Relaxed surfaces of Li2CuAs (P63/mmc)

Miller indices refer to the conventional cell with roughly a = 4.2 Å, c = 7.8 Å. A slab's termination, or an adsorbate's site, needn't be the most stable one. Unless it was free, the lattice is the bulk crystal's, which may come from another functional.

A (0001) slab (4 As, 4 Cu and 8 Li atoms), relaxed in RPBE:
16
Lattice="4.2378 0 0 -2.1189 3.67 0 0 0 28.9016" pbc="T T F"
Li 2.119 1.223 7.184
As 0 2.447 8.341
Cu 0 0 8.413
Li 2.119 1.223 9.762
Li 0 2.447 11.097
Cu 0 0 12.417
As 2.119 1.223 12.439
Li 0 2.447 13.758
Li 2.119 1.223 15.144
Cu 0 0 16.484
As 0 2.447 16.462
Li 2.119 1.223 17.804
Li 0 2.447 19.139
Cu 0 0 20.489
As 2.119 1.223 20.561
Li 0 2.447 21.718

A (0001) slab with H added as an adsorbate (12 As, 12 Cu, 1 H and 24 Li atoms), relaxed in RPBE with the first 24 atoms held:
49
Lattice="0 7.3401 0 -6.3567 3.67 0 0 0 28.9016" pbc="T T F"
Li -2.119 1.223 5.934
Li -4.238 4.893 5.934
Li 0 4.893 5.934
As -4.238 2.447 7.091
As 0 2.447 7.091
As -2.119 6.117 7.091
Cu 0 0 7.163
Cu -2.119 3.67 7.163
Cu -4.238 7.34 7.163
Li -2.119 1.223 8.512
Li -4.238 4.893 8.512
Li 0 4.893 8.512
Li -4.238 2.447 9.847
Li 0 2.447 9.847
Li -2.119 6.117 9.847
Cu 0 0 11.167
As -2.119 1.223 11.189
Cu -2.119 3.67 11.167
As -4.238 4.893 11.189
As 0 4.893 11.189
Cu -4.238 7.34 11.167
Li -4.238 2.447 12.508
Li 0 2.447 12.508
Li -2.119 6.117 12.508
Li -2.123 1.226 13.922
Li -4.234 4.896 13.922
Li 0 4.889 13.922
Cu 0 0 15.184
As -4.232 2.443 15.209
As 0 2.454 15.209
Cu -2.119 3.67 15.201
As -2.125 6.113 15.209
Cu -4.238 7.34 15.201
Li -2.045 1.181 16.606
Li -4.312 4.851 16.606
Li 0 4.979 16.606
Li -4.14 2.39 18.058
Li 0 2.56 18.058
Li -2.217 6.06 18.058
Cu 0 0 18.713
As -2.102 1.214 19.252
Cu -2.119 3.67 19.319
As -4.254 4.884 19.252
As 0 4.912 19.252
Cu -4.238 7.34 19.319
Li 0 1.599 20.924
Li -4.972 2.871 20.924
Li -1.385 6.541 20.924
H 0 0 21.901

A (0001) slab with H added as an adsorbate (12 As, 12 Cu, 1 H and 24 Li atoms), relaxed in RPBE with the first 24 atoms held:
49
Lattice="0 7.3401 0 -6.3567 3.67 0 0 0 28.9016" pbc="T T F"
Li -2.119 1.223 5.934
Li -4.238 4.893 5.934
Li 0 4.893 5.934
As -4.238 2.447 7.091
As 0 2.447 7.091
As -2.119 6.117 7.091
Cu 0 0 7.163
Cu -2.119 3.67 7.163
Cu -4.238 7.34 7.163
Li -2.119 1.223 8.512
Li -4.238 4.893 8.512
Li 0 4.893 8.512
Li -4.238 2.447 9.847
Li 0 2.447 9.847
Li -2.119 6.117 9.847
Cu 0 0 11.167
As -2.119 1.223 11.189
Cu -2.119 3.67 11.167
As -4.238 4.893 11.189
As 0 4.893 11.189
Cu -4.238 7.34 11.167
Li -4.238 2.447 12.508
Li 0 2.447 12.508
Li -2.119 6.117 12.508
Li -2.101 1.213 13.917
Li -4.255 4.883 13.917
Li 0 4.914 13.917
Cu -2.119 3.67 15.148
Cu -4.238 7.34 15.148
Cu 0 0 15.244
As 0 2.438 15.212
As -4.245 2.451 15.212
As -2.112 6.121 15.212
Li -2.214 1.278 16.601
Li 0 4.783 16.601
Li -4.143 4.948 16.601
Li 0 2.308 18.022
Li -4.358 2.516 18.022
Li -1.998 6.186 18.022
As -2.165 1.25 19.268
Cu -2.119 3.67 19.262
As 0 4.841 19.268
As -4.192 4.92 19.268
Cu -4.238 7.34 19.262
Cu 0 0 19.811
Li 0 2.321 20.713
Li -4.347 2.509 20.713
Li -2.01 6.18 20.713
H 0 0 21.471

A (0001) slab (12 As, 12 Cu and 24 Li atoms), relaxed in RPBE with the first 24 atoms held:
48
Lattice="0 7.3401 0 -6.3567 3.67 0 0 0 28.9016" pbc="T T F"
Li -2.119 1.223 5.934
Li -4.238 4.893 5.934
Li 0 4.893 5.934
As -4.238 2.447 7.091
As 0 2.447 7.091
As -2.119 6.117 7.091
Cu 0 0 7.163
Cu -2.119 3.67 7.163
Cu -4.238 7.34 7.163
Li -2.119 1.223 8.512
Li -4.238 4.893 8.512
Li 0 4.893 8.512
Li -4.238 2.447 9.847
Li 0 2.447 9.847
Li -2.119 6.117 9.847
Cu 0 0 11.167
As -2.119 1.223 11.189
Cu -2.119 3.67 11.167
As -4.238 4.893 11.189
As 0 4.893 11.189
Cu -4.238 7.34 11.167
Li -4.238 2.447 12.508
Li 0 2.447 12.508
Li -2.119 6.117 12.508
Li -2.119 1.223 13.896
Li -4.238 4.893 13.896
Li 0 4.894 13.896
Cu 0 0 15.234
As -4.238 2.447 15.215
As 0 2.447 15.215
Cu -2.119 3.67 15.234
As -2.119 6.117 15.215
Cu -4.238 7.34 15.234
Li -2.12 1.224 16.554
Li -4.237 4.894 16.554
Li 0 4.893 16.554
Li -4.237 2.446 17.89
Li 0 2.448 17.89
Li -2.12 6.116 17.89
Cu 0 0 19.235
Cu -2.119 3.67 19.237
Cu -4.238 7.34 19.237
As -2.119 1.224 19.309
As -4.237 4.894 19.309
As 0 4.893 19.309
Li -4.241 2.449 20.465
Li 0 2.442 20.465
Li -2.115 6.119 20.465

A (0001) slab with CO added as an adsorbate (12 As, 1 C, 12 Cu, 24 Li and 1 O atoms), relaxed in RPBE with the first 24 atoms held:
50
Lattice="0 7.3401 0 -6.3567 3.67 0 0 0 28.9016" pbc="T T F"
Li -2.119 1.223 5.934
Li -4.238 4.893 5.934
Li 0 4.893 5.934
As -4.238 2.447 7.091
As 0 2.447 7.091
As -2.119 6.117 7.091
Cu 0 0 7.163
Cu -2.119 3.67 7.163
Cu -4.238 7.34 7.163
Li -2.119 1.223 8.512
Li -4.238 4.893 8.512
Li 0 4.893 8.512
Li -4.238 2.447 9.847
Li 0 2.447 9.847
Li -2.119 6.117 9.847
Cu 0 0 11.167
As -2.119 1.223 11.189
Cu -2.119 3.67 11.167
As -4.238 4.893 11.189
As 0 4.893 11.189
Cu -4.238 7.34 11.167
Li -4.238 2.447 12.508
Li 0 2.447 12.508
Li -2.119 6.117 12.508
Li -2.117 1.224 13.898
Li -4.238 4.894 13.898
Li -6.356 8.562 13.898
As -4.236 2.447 15.208
Cu -6.355 3.669 15.227
Cu -2.118 3.671 15.227
As -6.355 6.117 15.22
As -2.117 6.117 15.208
Cu -4.235 7.341 15.226
Li -2.107 1.229 16.56
Li -4.244 4.899 16.56
Li -6.354 8.553 16.56
Li -4.234 2.446 17.889
Li -6.353 6.117 17.946
Li -2.116 6.118 17.889
Cu -6.353 3.673 19.224
Cu -2.113 3.669 19.223
Cu -4.236 7.339 19.222
As -2.117 1.223 19.296
As -4.231 4.892 19.297
As -6.353 8.567 19.297
Li -4.233 2.446 20.478
Li -2.116 6.118 20.478
Li -6.352 6.117 20.628
C -6.064 6.308 22.772
O -5.827 6.461 23.887

A (0001) slab with CO added as an adsorbate (12 As, 1 C, 12 Cu, 24 Li and 1 O atoms), relaxed in RPBE with the first 24 atoms held:
50
Lattice="0 7.3401 0 -6.3567 3.67 0 0 0 28.9016" pbc="T T F"
Li -2.119 1.223 5.934
Li -4.238 4.893 5.934
Li 0 4.893 5.934
As -4.238 2.447 7.091
As 0 2.447 7.091
As -2.119 6.117 7.091
Cu 0 0 7.163
Cu -2.119 3.67 7.163
Cu -4.238 7.34 7.163
Li -2.119 1.223 8.512
Li -4.238 4.893 8.512
Li 0 4.893 8.512
Li -4.238 2.447 9.847
Li 0 2.447 9.847
Li -2.119 6.117 9.847
Cu 0 0 11.167
As -2.119 1.223 11.189
Cu -2.119 3.67 11.167
As -4.238 4.893 11.189
As 0 4.893 11.189
Cu -4.238 7.34 11.167
Li -4.238 2.447 12.508
Li 0 2.447 12.508
Li -2.119 6.117 12.508
Li -4.264 4.878 13.898
Li -0.001 4.922 13.898
Li -2.094 8.548 13.898
As -0.001 2.436 15.216
Cu -2.12 3.669 15.158
As -2.112 6.121 15.216
Cu -4.239 7.339 15.158
As -4.248 9.791 15.216
Cu -0.002 7.339 15.304
Li -0.002 4.742 16.564
Li -4.111 4.967 16.566
Li -2.251 8.637 16.564
Li -0.004 2.163 17.922
Li -1.88 6.255 17.921
Li -4.485 9.925 17.922
Cu -2.124 3.667 19.178
Cu -4.243 7.337 19.178
As -4.255 4.883 19.272
As -0.005 4.902 19.269
As -2.114 8.555 19.269
Cu -0.008 7.336 20.103
Li -0.003 2.599 20.519
Li -2.262 6.034 20.519
Li -4.107 9.708 20.519
C -0.039 7.317 21.96
O -0.085 7.291 23.127
